Relaxed structures from a DFT study of these cases:
- (cyclopentadienyl)tris(dimethylamido)hafnium adsorbed on a full inhibitor layer of butanoic acid (bound by nPrCOOH + OH* → C4H7O2* + H2O; 3.4 per nm²) on amorphous SiO2 with 4.1 OH per nm²
- the reaction O-H* + HfCp(NMe2)3 → O-Hf(C5H5)(NMe2)2* + HNMe2 (HfCp(NMe2)3 = (cyclopentadienyl)tris(dimethylamido)hafnium) at a full inhibitor layer of butanoic acid (bound by nPrCOOH + OH* → C4H7O2* + H2O; 3.4 per nm²) on amorphous SiO2 with 4.1 OH per nm²
- the reaction [C4H7O2]* + HfCp(NMe2)3 → NMe2* + [C4H7O2]Hf(C5H5)(NMe2)2 (HfCp(NMe2)3 = (cyclopentadienyl)tris(dimethylamido)hafnium) at a full inhibitor layer of butanoic acid (bound by nPrCOOH + OH* → C4H7O2* + H2O; 3.4 per nm²) on amorphous SiO2 with 4.1 OH per nm²
- (cyclopentadienyl)tris(dimethylamido)hafnium adsorbed on a full inhibitor layer of butanoic acid (bound by nPrCOOH + OH* → C4H7O2* + H2O; 3.4 per nm²), less one molecule per cell, on amorphous SiO2 with 4.1 OH per nm²
- the reaction O-H* + HfCp(NMe2)3 → O-Hf(C5H5)(NMe2)2* + HNMe2 (HfCp(NMe2)3 = (cyclopentadienyl)tris(dimethylamido)hafnium) at a full inhibitor layer of butanoic acid (bound by nPrCOOH + OH* → C4H7O2* + H2O; 3.4 per nm²), less one molecule per cell, on amorphous SiO2 with 4.1 OH per nm²
- the reaction [C4H7O2]* + HfCp(NMe2)3 → NMe2* + [C4H7O2]Hf(C5H5)(NMe2)2 (HfCp(NMe2)3 = (cyclopentadienyl)tris(dimethylamido)hafnium) at a full inhibitor layer of butanoic acid (bound by nPrCOOH + OH* → C4H7O2* + H2O; 3.4 per nm²), less one molecule per cell, on amorphous SiO2 with 4.1 OH per nm²

They can include metastable forms and reference structures, such as a clean host or a free molecule. Learned potentials proposed many of the starting structures, and made any amorphous part.

A slab (C20H42O65Si29), relaxed in r2SCAN+rVV10 with the first 34 atoms held:
156
Lattice="12.0481 0 0 -0.1842 12.0409 0 0 0 30" pbc="T T F"
H 6.495 8.504 6
H 1.397 2.37 6.221
H 5.891 4.253 6.189
H 11.44 11.547 6.236
O 0.269 11.591 6.618
O 0.771 2.226 6.933
O 8.161 3.645 7.092
H 10.633 4.226 7.212
Si 6.606 3.958 7.436
Si 6.571 8.685 7.449
Si 0.771 0.764 7.654
O 7.192 10.182 7.744
H 2.94 4.14 7.884
Si 9.444 3.98 8.027
O 5.941 2.668 8.148
O 7.549 7.546 8.092
O 5.076 8.57 8.086
O 2.237 0.405 8.21
O 6.488 5.182 8.481
O 9.145 0.083 8.704
O 11.695 0.874 8.784
O 9.067 5.368 8.81
O 3.884 10.753 8.875
O 9.703 2.679 8.951
Si 7.654 6.183 8.968
Si 7.948 10.878 9.001
Si 3.326 0.06 9.346
Si 10.2 1.178 9.301
Si 4.285 9.267 9.312
O 8.806 9.659 9.647
O 2.968 8.441 9.835
O 6.863 11.426 10.101
O 5.329 9.28 10.562
O 2.308 11.819 10.685
Si 2.999 4.295 9.329
O 2.971 5.89 9.473
O 4.474 1.169 9.662
Si 5.361 2.526 9.674
O 4.375 3.758 9.982
O 1.797 3.578 10.147
O 7.331 6.424 10.534
Si 2.836 7.025 10.582
O 6.506 2.668 10.84
O 10.298 1.07 10.906
Si 9.223 9.484 11.204
O 1.395 6.809 11.305
O 11.727 3.23 11.534
O 10.716 9.983 11.454
O 4.135 7.021 11.571
Si 1.293 3.29 11.663
O 9.014 7.977 11.728
Si 7.107 11.467 11.713
O 9.039 3.165 11.752
Si 10.441 2.341 11.914
Si 4.956 8.4 11.911
Si 7.592 2.474 12.038
Si 7.671 7.096 11.953
Si 2.004 0.287 12.137
O 7.832 0.879 12.116
O 8.245 10.406 12.089
O 1.983 1.922 12.221
O 0.305 11.828 12.249
O 6.413 7.997 12.474
O 1.653 4.568 12.629
Si 1.13 6.107 12.75
Si 11.453 10.61 12.748
O 5.892 11.12 12.731
O 3.954 9.2 12.889
O 7.966 6.05 13.145
O 2.759 11.564 13.212
O 11.652 6.107 13.341
O 0.297 9.371 13.279
O 10.704 1.813 13.408
O 7.232 2.889 13.578
O 1.889 7.139 13.765
O 10.397 11.225 13.84
H 3.729 4.149 13.88
H 5.701 5.367 13.979
Si 3.329 10.249 13.96
Si 1.115 8.469 14.343
Si 10.273 0.672 14.449
Si 5.884 11.31 14.36
O 6.149 0.825 14.663
Si 8.097 6.435 14.728
H 7.302 8.595 14.719
O 8.739 0.958 14.843
Si 7.374 1.852 14.842
C 4.179 4.128 14.875
C 5.172 5.301 14.93
Si 11.237 6.491 14.882
O 2.257 9.462 14.902
O 4.525 10.696 14.941
O 1.043 0.48 14.96
H 4.716 3.181 14.954
O 9.663 6.675 15.045
O 7.173 10.467 14.992
H 4.621 6.239 15.067
O 7.24 7.732 15.146
O -0.021 7.854 15.332
O 10.245 3.754 15.708
O 7.494 5.286 15.705
H 2.393 3.334 15.776
H 9.517 10.038 15.826
O 11.083 0.761 15.898
C 3.082 4.171 15.928
H 2.509 5.1 15.861
C 0.378 0.591 15.961
O 11.773 5.382 15.967
C 6.162 5.206 16.063
O 7.235 2.556 16.295
C 7.564 10.698 16.297
C 11.062 4.303 16.399
H 8.552 8.91 16.728
C 8.816 9.971 16.664
H 2.988 0.462 16.755
H 3.498 4.093 16.932
O 6.926 11.418 17.017
O 5.19 1.97 17.082
H 2.068 10.947 17.082
O 5.876 5.038 17.214
C 6.332 2.244 17.302
C 0.928 0.572 17.352
C 2.127 11.981 17.434
H 11.448 9.79 17.479
H 0.975 1.615 17.684
H 10.464 2.043 17.827
H 0.44 3.616 17.779
C 11.443 3.95 17.805
H 9.646 11.524 17.889
H 0.207 0.086 18.014
C 9.436 10.452 17.966
C 10.711 9.68 18.278
H 11.472 4.884 18.375
H 10.507 8.611 18.378
C 10.517 2.937 18.45
H 9.511 3.357 18.45
H 7.872 1.699 18.618
C 6.98 2.334 18.643
H 7.334 3.365 18.745
H 8.71 10.337 18.774
C 2.683 12.024 18.847
H 3.662 11.547 18.886
H 2.992 1.014 19.186
H 11.167 10.021 19.209
H 5.705 0.929 19.629
H 2.025 11.509 19.553
C 6.061 1.95 19.787
H 5.176 2.592 19.762
H 11.944 2.149 19.889
C 10.942 2.586 19.868
H 10.256 1.864 20.315
H 10.956 3.47 20.51
C 6.764 2.063 21.131
H 7.638 1.408 21.173
H 7.109 3.085 21.312
H 6.102 1.785 21.952

A slab (C31H65HfN3O65Si29), relaxed in r2SCAN+rVV10 with the first 34 atoms held:
194
Lattice="12.0481 0 0 -0.1842 12.0409 0 0 0 30" pbc="T T F"
H 6.495 8.504 6
H 1.397 2.37 6.221
H 5.891 4.253 6.189
H 11.44 11.547 6.236
O 0.269 11.591 6.618
O 0.771 2.226 6.933
O 8.161 3.645 7.092
H 10.633 4.226 7.212
Si 6.606 3.958 7.436
Si 6.571 8.685 7.449
Si 0.771 0.764 7.654
O 7.192 10.182 7.744
H 2.94 4.14 7.884
Si 9.444 3.98 8.027
O 5.941 2.668 8.148
O 7.549 7.546 8.092
O 5.076 8.57 8.086
O 2.237 0.405 8.21
O 6.488 5.182 8.481
O 9.145 0.083 8.704
O 11.695 0.874 8.784
O 9.067 5.368 8.81
O 3.884 10.753 8.875
O 9.703 2.679 8.951
Si 7.654 6.183 8.968
Si 7.948 10.878 9.001
Si 3.326 0.06 9.346
Si 10.2 1.178 9.301
Si 4.285 9.267 9.312
O 8.806 9.659 9.647
O 2.968 8.441 9.835
O 6.863 11.426 10.101
O 5.329 9.28 10.562
O 2.308 11.819 10.685
Si 3.003 4.289 9.328
O 2.944 5.881 9.48
O 4.467 1.174 9.663
Si 5.36 2.525 9.671
O 4.385 3.765 9.985
O 1.814 3.534 10.135
O 7.345 6.425 10.538
Si 2.821 7.026 10.583
O 6.508 2.647 10.836
O 10.315 1.08 10.909
Si 9.219 9.48 11.207
O 1.373 6.813 11.3
O 11.736 3.238 11.526
O 10.71 10 11.459
O 4.119 7.013 11.57
O 9.039 3.173 11.745
Si 1.303 3.277 11.651
O 9.026 7.972 11.717
Si 7.109 11.465 11.71
Si 10.445 2.358 11.904
Si 4.955 8.389 11.905
Si 7.604 2.456 12.019
Si 7.677 7.101 11.971
Si 2.015 0.27 12.143
O 7.875 0.869 12.112
O 8.226 10.39 12.084
O 1.974 1.909 12.242
O 0.32 11.81 12.285
O 6.4 7.985 12.464
O 1.678 4.562 12.6
Si 1.115 6.09 12.736
O 5.866 11.189 12.71
Si 11.436 10.606 12.768
O 3.937 9.199 12.862
O 7.976 6.069 13.165
O 2.767 11.57 13.238
O 11.646 6.028 13.343
O 0.214 9.342 13.342
O 10.701 1.87 13.422
H 3.901 3.695 13.402
O 7.218 2.852 13.557
H 5.781 5.061 13.602
O 1.865 7.117 13.759
O 10.353 11.279 13.8
Si 3.325 10.222 13.96
Si 5.903 11.286 14.347
Si 10.274 0.704 14.443
C 4.274 3.751 14.426
Si 1.078 8.43 14.367
C 5.144 5.022 14.482
H 4.483 5.897 14.462
H 4.891 2.866 14.572
O 6.152 0.793 14.76
Si 7.365 1.847 14.835
Si 8.045 6.503 14.763
O 8.757 1.01 14.894
Si 11.217 6.374 14.891
O 2.241 9.427 14.88
O 7.262 10.517 14.861
O 4.546 10.657 14.921
O 9.652 6.439 15.116
O 0.765 11.91 15.139
H 2.492 2.82 15.187
H 2.465 4.578 15.302
O -0.045 7.749 15.341
O 7.306 7.749 15.285
C 3.108 3.7 15.397
H 9.658 10.198 15.549
O 7.317 5.188 15.564
C 6.002 5.167 15.704
H 4.984 7.883 15.737
O 11.113 0.835 15.876
O 11.859 5.218 15.894
C 0.314 0.333 16.053
C 7.662 10.559 16.147
H 3.274 0.644 16.18
O 7.145 2.669 16.21
H 8.798 8.865 16.212
H 3.464 3.625 16.425
C 8.995 9.933 16.373
H 2.948 6.255 16.498
O 10.099 4.013 16.639
C 4.378 7.956 16.631
C 11.228 4.407 16.779
O 5.502 5.26 16.829
C 3.325 7.105 17.044
O 6.972 11.061 17.012
H 11.662 9.793 17.148
C 3.319 0.456 17.254
H 1.881 10.74 17.26
H 4.058 11.95 17.449
C 0.793 0.425 17.469
C 6.865 2.263 17.489
H 0.983 3.619 17.542
H 8.595 1.048 17.582
H 8.509 7.534 17.591
C 4.561 8.933 17.633
H 5.292 9.727 17.605
H 0.913 1.491 17.684
H 7.536 5.391 17.657
C 9.614 10.247 17.724
C 1.914 11.725 17.733
H 3.397 1.422 17.759
H 9.762 11.329 17.804
C 0.07 4.075 17.946
H 10.819 8.445 17.869
C 10.941 9.529 17.924
O 5.773 2.433 17.952
H 12.025 0.089 18.115
C 8.06 1.748 18.228
H 3.013 4.738 18.169
H 9.604 6.295 18.242
H 8.736 2.605 18.326
C 2.877 7.543 18.311
H 0.408 5.022 18.381
C 8.679 6.854 18.423
H 11.036 2.308 18.467
N 7.541 5.926 18.525
H 8.917 9.988 18.524
Hf 5.272 6.711 18.627
C 3.645 8.672 18.677
H 1.991 11.55 18.81
H 2.096 7.089 18.904
H 11.388 9.77 18.892
C 11.438 3.187 18.975
H 7.14 8.919 18.953
H 3.551 3.353 19.118
C 3.303 4.422 19.168
H 7.182 0.189 19.385
H 10.568 3.718 19.37
H 8.779 7.413 19.351
H 8.765 4.533 19.548
C 7.716 1.124 19.57
H 7.018 4.198 19.609
C 7.772 4.983 19.631
N 4.435 5.182 19.65
H 3.554 9.232 19.596
H 1.207 2.291 19.771
H 2.438 4.541 19.835
H 9.682 0.253 19.9
C 6.744 8.938 19.972
H 6.128 9.851 20.043
H 7.02 1.777 20.103
C 0.293 2.772 20.126
N 5.973 7.749 20.274
C 8.95 0.873 20.425
H 7.706 5.528 20.572
H 9.443 1.813 20.686
H 0.592 3.633 20.728
H 7.6 9.067 20.655
H 11.829 2.069 20.785
H 5.107 3.634 20.906
C 4.814 4.693 20.962
H 8.691 0.364 21.355
H 5.646 5.257 21.377
C 5.278 7.928 21.529
H 4.723 8.882 21.552
H 3.971 4.759 21.666
H 4.559 7.129 21.706
H 5.976 7.952 22.38

A slab (C29H58HfN2O65Si29), relaxed in r2SCAN+rVV10 with the first 34 atoms held:
184
Lattice="12.0481 0 0 -0.1842 12.0409 0 0 0 30" pbc="T T F"
H 6.495 8.504 6
H 1.397 2.37 6.221
H 5.891 4.253 6.189
H 11.44 11.547 6.235
O 0.269 11.591 6.618
O 0.771 2.226 6.933
O 8.161 3.645 7.092
H 10.633 4.226 7.212
Si 6.606 3.958 7.436
Si 6.571 8.685 7.449
Si 0.771 0.764 7.654
O 7.192 10.182 7.744
H 2.94 4.14 7.884
Si 9.444 3.98 8.027
O 5.941 2.668 8.148
O 7.549 7.546 8.092
O 5.076 8.57 8.086
O 2.237 0.405 8.21
O 6.488 5.182 8.481
O 9.145 0.083 8.704
O 11.695 0.874 8.784
O 9.067 5.368 8.81
O 3.884 10.753 8.875
O 9.703 2.679 8.951
Si 7.654 6.183 8.968
Si 7.948 10.878 9.001
Si 3.326 0.06 9.346
Si 10.2 1.178 9.301
Si 4.285 9.267 9.312
O 8.806 9.659 9.647
O 2.968 8.441 9.835
O 6.863 11.426 10.101
O 5.329 9.28 10.562
O 2.308 11.819 10.685
Si 3.008 4.285 9.328
O 2.96 5.878 9.482
O 4.471 1.17 9.664
Si 5.367 2.52 9.675
O 4.387 3.758 9.989
O 1.809 3.534 10.123
O 7.353 6.439 10.556
Si 2.83 7.024 10.581
O 6.513 2.643 10.843
O 10.319 1.071 10.904
Si 9.237 9.487 11.196
O 1.383 6.811 11.297
O 10.732 9.999 11.417
O 11.734 3.233 11.525
Si 1.3 3.273 11.639
O 4.13 7.018 11.568
O 9.04 7.982 11.709
Si 7.114 11.444 11.71
O 9.048 3.156 11.766
Si 10.455 2.337 11.914
Si 4.939 8.407 11.909
Si 7.615 2.422 12.022
Si 7.671 7.155 11.982
Si 2.008 0.273 12.137
O 7.897 0.842 12.07
O 8.243 10.38 12.087
O 1.975 1.909 12.225
O 0.309 11.83 12.257
O 6.39 8.035 12.489
O 1.688 4.554 12.586
Si 1.106 6.071 12.719
Si 11.471 10.588 12.724
O 5.883 11.157 12.723
O 3.903 9.202 12.852
H 5.608 4.545 13.22
O 0.304 9.337 13.235
O 2.738 11.561 13.239
O 11.62 6.005 13.284
O 7.958 6.24 13.262
O 10.734 1.815 13.413
H 3.733 3.1 13.387
O 7.234 2.764 13.565
O 1.837 7.08 13.774
O 10.411 11.2 13.803
H 4.258 5.488 13.881
Si 3.287 10.214 13.963
C 4.963 4.677 14.086
C 4.157 3.393 14.347
Si 1.052 8.414 14.331
Si 10.316 0.635 14.425
Si 5.908 11.238 14.364
H 4.816 2.582 14.649
O 6.19 0.736 14.787
O 8.776 0.868 14.8
Si 7.424 1.769 14.849
Si 8.053 6.28 14.896
Si 11.231 6.314 14.853
O 2.226 9.385 14.892
O 7.189 10.346 14.902
O 4.516 10.65 14.909
O 9.667 6.178 15.14
H 2.483 4.47 15.223
O 7.103 4.922 15.192
C 5.791 5.131 15.243
O 11.888 7.781 15.234
O 0.825 11.955 15.17
H 2.36 2.708 15.322
C 3.053 3.552 15.38
H 9.633 9.957 15.536
O 0.01 5.275 15.818
O 11.119 0.79 15.865
O 7.396 7.312 15.895
C 0.34 0.363 16.069
C 7.707 10.566 16.148
O 7.402 2.579 16.241
O 5.27 5.721 16.187
H 3.34 0.652 16.311
H 3.468 3.573 16.388
C 8.987 9.854 16.411
H 8.732 8.789 16.458
O 10.622 3.759 16.661
H 5.149 9.554 16.659
C 11.63 4.401 16.774
O 7.139 11.283 16.937
H 11.699 9.889 17.045
H 3.394 7.598 17.156
C 3.33 0.473 17.387
H 1.842 10.796 17.364
C 0.788 0.51 17.49
C 7.172 2.075 17.513
H 1.445 3.825 17.534
H 8.664 5.43 17.561
C 5.076 8.999 17.575
H 4.041 11.944 17.634
H 0.927 1.584 17.658
H 9.224 1.606 17.689
C 9.668 10.308 17.692
H 9.779 11.396 17.683
Hf 6.385 6.888 17.796
C 4.132 7.978 17.849
C 1.883 11.788 17.822
H 3.42 1.44 17.888
O 6.067 1.797 17.868
C 0.551 4.335 17.92
H 10.005 6.542 17.879
H 10.921 8.549 17.859
C 11.021 9.636 17.864
H 4.045 4.903 17.951
H 11.996 0.227 18.128
H 0.892 5.35 18.148
C 8.421 1.985 18.329
C 9.103 6.089 18.321
H 9.024 10.076 18.543
H 8.718 3.016 18.564
H 4.726 3.387 18.561
C 4.669 4.468 18.732
C 5.885 9.161 18.72
H 11.552 2.707 18.838
N 5.991 5.078 18.767
N 8.162 7.086 18.789
H 6.691 9.87 18.817
H 11.503 9.926 18.8
H 1.909 11.628 18.904
C 0.008 3.624 19.149
H 9.433 5.428 19.137
C 4.349 7.525 19.168
H 7.944 0.143 19.292
C 8.248 1.15 19.587
H 11.281 4.243 19.611
H 1.887 2.696 19.712
H 4.143 4.612 19.693
H 3.805 6.741 19.67
C 5.441 8.241 19.702
H 10.352 0.677 19.847
H 9.692 8.125 19.805
C 6.619 4.68 20.012
C 8.675 7.741 19.968
H 6.596 3.587 20.129
H 7.655 5.005 20.066
H 7.426 1.555 20.181
C 1.106 3.321 20.156
H 8.046 8.579 20.262
C 9.521 1.102 20.419
H 1.585 4.239 20.504
H 9.822 2.102 20.741
H 5.861 8.097 20.685
H 8.733 7.045 20.822
H 6.095 5.098 20.892
H 0.713 2.797 21.029
H 9.389 0.488 21.312

A slab (C20H42O65Si29), relaxed in r2SCAN+rVV10 with the first 34 atoms held:
156
Lattice="12.0481 0 0 -0.1842 12.0409 0 0 0 30" pbc="T T F"
H 6.495 8.504 6
H 1.397 2.37 6.221
H 5.891 4.253 6.189
H 11.44 11.547 6.236
O 0.269 11.591 6.618
O 0.771 2.226 6.933
O 8.161 3.645 7.092
H 10.633 4.226 7.212
Si 6.606 3.958 7.436
Si 6.571 8.685 7.449
Si 0.771 0.764 7.654
O 7.192 10.182 7.744
H 2.94 4.14 7.884
Si 9.444 3.98 8.027
O 5.941 2.668 8.148
O 7.549 7.546 8.092
O 5.076 8.57 8.086
O 2.237 0.405 8.21
O 6.488 5.182 8.481
O 9.145 0.083 8.704
O 11.695 0.874 8.784
O 9.067 5.368 8.81
O 3.884 10.753 8.875
O 9.703 2.679 8.951
Si 7.654 6.183 8.968
Si 7.948 10.878 9.001
Si 3.326 0.06 9.346
Si 10.2 1.178 9.301
Si 4.285 9.267 9.312
O 8.806 9.659 9.647
O 2.968 8.441 9.835
O 6.863 11.426 10.101
O 5.329 9.28 10.562
O 2.308 11.819 10.685
Si 3.007 4.298 9.33
O 3.01 5.893 9.469
O 4.469 1.163 9.662
Si 5.358 2.517 9.66
O 4.372 3.743 9.988
O 1.792 3.604 10.151
O 7.304 6.472 10.511
Si 2.858 7.025 10.578
O 6.537 2.636 10.773
O 10.346 1.102 10.906
Si 9.194 9.48 11.215
O 1.416 6.804 11.293
O 10.677 10.026 11.47
O 11.733 3.278 11.574
O 4.138 7.035 11.587
Si 1.301 3.32 11.671
O 9.017 7.967 11.737
Si 7.103 11.486 11.715
O 9.038 3.171 11.773
Si 10.451 2.365 11.931
Si 4.984 8.396 11.924
Si 7.594 2.45 11.984
Si 7.679 7.074 11.955
Si 2.006 0.298 12.128
O 7.928 0.874 12.052
O 8.176 10.362 12.093
O 1.973 1.932 12.212
O 0.316 11.839 12.346
O 6.418 7.945 12.524
O 1.707 4.583 12.643
Si 1.184 6.125 12.749
Si 11.413 10.623 12.774
O 5.873 11.294 12.757
O 3.993 9.251 12.877
O 8.025 5.891 12.982
O 11.712 6.128 13.337
O 0.248 9.373 13.301
O 2.741 11.62 13.257
O 10.741 1.822 13.421
O 7.036 2.819 13.461
O 1.923 7.186 13.752
O 10.359 11.255 13.852
Si 3.356 10.282 13.954
Si 1.126 8.497 14.342
Si 5.903 11.353 14.404
Si 10.242 0.703 14.467
Si 8.533 5.652 14.491
O 9.164 4.177 14.592
H 3.567 2.518 14.741
O 8.696 1.044 14.783
Si 7.334 1.939 14.806
O 6.161 0.831 14.898
H 1.354 1.222 14.932
Si 11.27 6.528 14.86
O 9.68 6.752 14.895
O 2.256 9.513 14.878
O 7.171 10.409 14.877
O 4.526 10.736 14.952
H 0.53 2.744 15.145
H 2.794 4.064 15.09
H 9.627 3.92 15.417
O 7.187 5.959 15.4
O 0.024 7.861 15.361
C 3.237 3.177 15.55
H 4.8 6.656 15.602
H 9.466 9.766 15.601
C 1.038 1.944 15.696
O 11.717 5.294 15.836
O 10.989 0.749 15.904
O 7.207 2.888 16.112
H 4.125 3.479 16.108
H 8.468 8.481 16.196
C 7.544 10.361 16.192
C 8.761 9.518 16.398
C 2.243 2.47 16.462
C 0.023 1.262 16.569
C 4.905 7.01 16.631
H 5.309 8.027 16.575
C 7.216 5.891 16.751
H 2.86 7.715 16.813
O 10.559 3.71 16.867
H 2.731 1.639 16.978
C 11.18 4.742 16.957
O 6.93 10.96 17.038
H 1.898 3.146 17.251
O 8.245 5.649 17.343
H 3.096 6.03 17.302
C 3.543 7.029 17.313
H 8.332 0.93 17.42
C 6.969 2.527 17.435
C 5.878 6.106 17.383
H 5.452 5.097 17.479
H 10.402 9.241 17.726
O 0.1 1.123 17.753
C 9.389 9.653 17.78
H 8.979 2.426 18.023
O 5.948 2.869 17.954
H 9.507 10.715 18.016
C 8.096 1.778 18.069
H 11.041 6.494 18.08
C 11.452 5.484 18.219
H 0.488 5.625 18.297
H 6.053 6.455 18.403
H 3.626 7.348 18.355
H 8.539 7.874 18.684
C 8.602 8.948 18.878
H 7.588 9.346 18.947
H 9.788 4.704 19.297
H 6.819 0.832 19.504
C 7.801 1.312 19.488
H 11.278 3.811 19.546
C 10.863 4.819 19.451
H 8.531 0.541 19.746
H 9.08 9.086 19.85
H 7.166 3.24 20.253
C 7.859 2.438 20.512
H 8.865 2.859 20.564
H 10.7 6.631 20.629
C 11.134 5.632 20.708
H 0.158 5.746 20.884
H 7.597 2.077 21.508
H 10.702 5.151 21.586

A slab (C31H65HfN3O65Si29), relaxed in r2SCAN+rVV10 with the first 34 atoms held:
194
Lattice="12.0481 0 0 -0.1842 12.0409 0 0 0 30" pbc="T T F"
H 6.495 8.504 6
H 1.397 2.37 6.221
H 5.891 4.253 6.189
H 11.44 11.547 6.236
O 0.269 11.591 6.618
O 0.771 2.226 6.933
O 8.161 3.645 7.092
H 10.633 4.226 7.212
Si 6.606 3.958 7.436
Si 6.571 8.685 7.449
Si 0.771 0.764 7.654
O 7.192 10.182 7.744
H 2.94 4.14 7.884
Si 9.444 3.98 8.027
O 5.941 2.668 8.148
O 7.549 7.546 8.092
O 5.076 8.57 8.086
O 2.237 0.405 8.21
O 6.488 5.182 8.481
O 9.145 0.083 8.704
O 11.695 0.874 8.784
O 9.067 5.368 8.81
O 3.884 10.753 8.875
O 9.703 2.679 8.951
Si 7.654 6.183 8.968
Si 7.948 10.878 9.001
Si 3.326 0.06 9.346
Si 10.2 1.178 9.301
Si 4.285 9.267 9.312
O 8.806 9.659 9.647
O 2.968 8.441 9.835
O 6.863 11.426 10.101
O 5.329 9.28 10.562
O 2.308 11.819 10.685
Si 3 4.295 9.332
O 3.004 5.889 9.479
O 4.473 1.162 9.663
Si 5.361 2.517 9.668
O 4.365 3.738 9.989
O 1.779 3.602 10.149
O 7.292 6.476 10.507
Si 2.857 7.028 10.582
O 6.519 2.642 10.81
O 10.313 1.073 10.904
Si 9.212 9.469 11.202
O 1.412 6.826 11.292
O 10.716 9.978 11.402
O 11.71 3.232 11.563
O 4.136 7.039 11.592
Si 1.272 3.314 11.663
O 9.016 7.96 11.732
Si 7.114 11.471 11.719
O 9.033 3.153 11.787
Si 10.433 2.32 11.948
Si 7.673 7.076 11.947
Si 4.983 8.401 11.925
Si 7.583 2.453 12.023
Si 2.006 0.309 12.124
O 7.887 0.871 12.094
O 8.212 10.368 12.082
O 1.978 1.944 12.219
O 0.31 11.857 12.3
O 6.417 7.95 12.527
O 1.637 4.592 12.629
Si 1.149 6.141 12.738
Si 11.427 10.613 12.702
O 5.909 11.223 12.784
O 3.99 9.255 12.876
O 8.012 5.883 12.968
O 0.323 9.396 13.216
O 11.668 6.193 13.302
O 2.739 11.628 13.256
O 10.712 1.768 13.427
O 7.09 2.84 13.525
O 10.327 11.204 13.736
O 1.903 7.174 13.764
H 3.512 3.558 13.968
Si 3.365 10.295 13.951
Si 1.135 8.525 14.305
Si 5.92 11.352 14.426
Si 10.258 0.617 14.484
Si 8.519 5.72 14.485
H 4.947 4.265 14.705
O 9.165 4.265 14.681
C 3.879 4.086 14.848
Si 11.225 6.626 14.813
O 9.635 6.866 14.842
O 6.161 0.848 14.859
O 8.727 1.028 14.856
Si 7.366 1.92 14.855
H 3.381 5.059 14.879
O 2.275 9.509 14.875
H 0.677 11.865 14.929
O 7.173 10.438 15.007
O 4.532 10.74 14.958
O -0.015 7.956 15.313
O 7.148 6.036 15.368
H 9.61 4.042 15.524
H 4.809 6.961 15.556
H 1.582 2.67 15.689
O 11.659 5.401 15.804
N 11.162 0.514 15.897
C 0.168 11.791 15.892
H 4.055 2.276 16.007
C 3.63 3.275 16.108
H 9.524 10.003 16.093
H -0.007 10.728 16.114
O 7.33 2.832 16.209
H 8.48 8.636 16.307
C 7.507 10.517 16.331
C 2.156 3.149 16.494
H 1.051 0.123 16.642
C 4.822 7.178 16.627
H 1.694 4.122 16.671
C 7.183 6.132 16.709
H 5.134 8.222 16.739
C 8.672 9.645 16.687
H 2.709 7.665 16.777
H 4.158 3.717 16.959
C 11.176 5.013 17.017
H 3.086 5.957 17.046
O 10.522 4.004 17.09
O 6.913 11.238 17.092
C 10.671 0.807 17.231
H 9.588 0.922 17.216
C 3.432 6.979 17.219
H 5.425 5.238 17.319
O 8.227 6.066 17.322
C 5.826 6.261 17.326
H 2.843 9.949 17.405
C 6.942 2.543 17.513
H 11.118 1.714 17.641
C 2.011 2.296 17.717
O 2.74 1.262 17.83
O 5.902 2.012 17.763
H 11.219 6.922 17.875
H 10.728 12.019 17.906
H 0.618 9.377 17.986
H 8.346 3.973 18.187
C 11.541 5.908 18.153
H 0.588 5.962 18.193
C 8.987 9.646 18.178
H 3.432 7.155 18.298
H 9.963 9.173 18.318
H 3.762 11.114 18.342
H 8.824 2.33 18.381
H 5.959 6.538 18.372
C 3.019 10.32 18.424
C 7.969 3 18.503
H 9.09 10.681 18.512
O 1.196 2.55 18.66
H 7.918 7.872 18.814
H 6.951 9.362 18.872
C 7.945 8.939 19.037
H 3.458 9.494 19.007
C 0.78 9.762 19.007
N 1.782 10.799 19.019
H 9.863 5.394 19.368
H 11.874 10.138 19.376
C 10.945 5.489 19.486
H 5.791 4.315 19.585
H 1.073 8.897 19.626
H 5.083 0.565 19.678
H 11.121 2.296 19.706
H 11.327 4.5 19.747
Hf 1.916 0.661 19.766
H 4.067 3.002 19.944
C 7.491 3.022 19.947
H 10.017 0.981 20.149
H 7.236 5.165 20.127
H 8.179 9.054 20.097
H 6.926 2.113 20.163
C 6.649 4.252 20.257
H 10.879 7.485 20.338
C 4.359 0.856 20.424
C 10.938 1.513 20.439
N 0.013 0.611 20.519
C 3.817 2.155 20.562
H 8.37 3.011 20.598
C 11.267 6.492 20.584
H 0.298 6.587 20.73
H 6.267 4.23 21.279
H 10.755 11.034 21.294
C 3.725 0.02 21.37
H 10.734 1.99 21.411
H 10.827 6.189 21.535
H 3.727 11.006 21.511
C 11.641 11.643 21.535
C 2.869 2.133 21.608
H 0.438 10.951 21.619
H 2.26 2.963 21.936
C 2.802 0.811 22.103
H 11.653 0.048 22.527
H 2.162 0.466 22.901
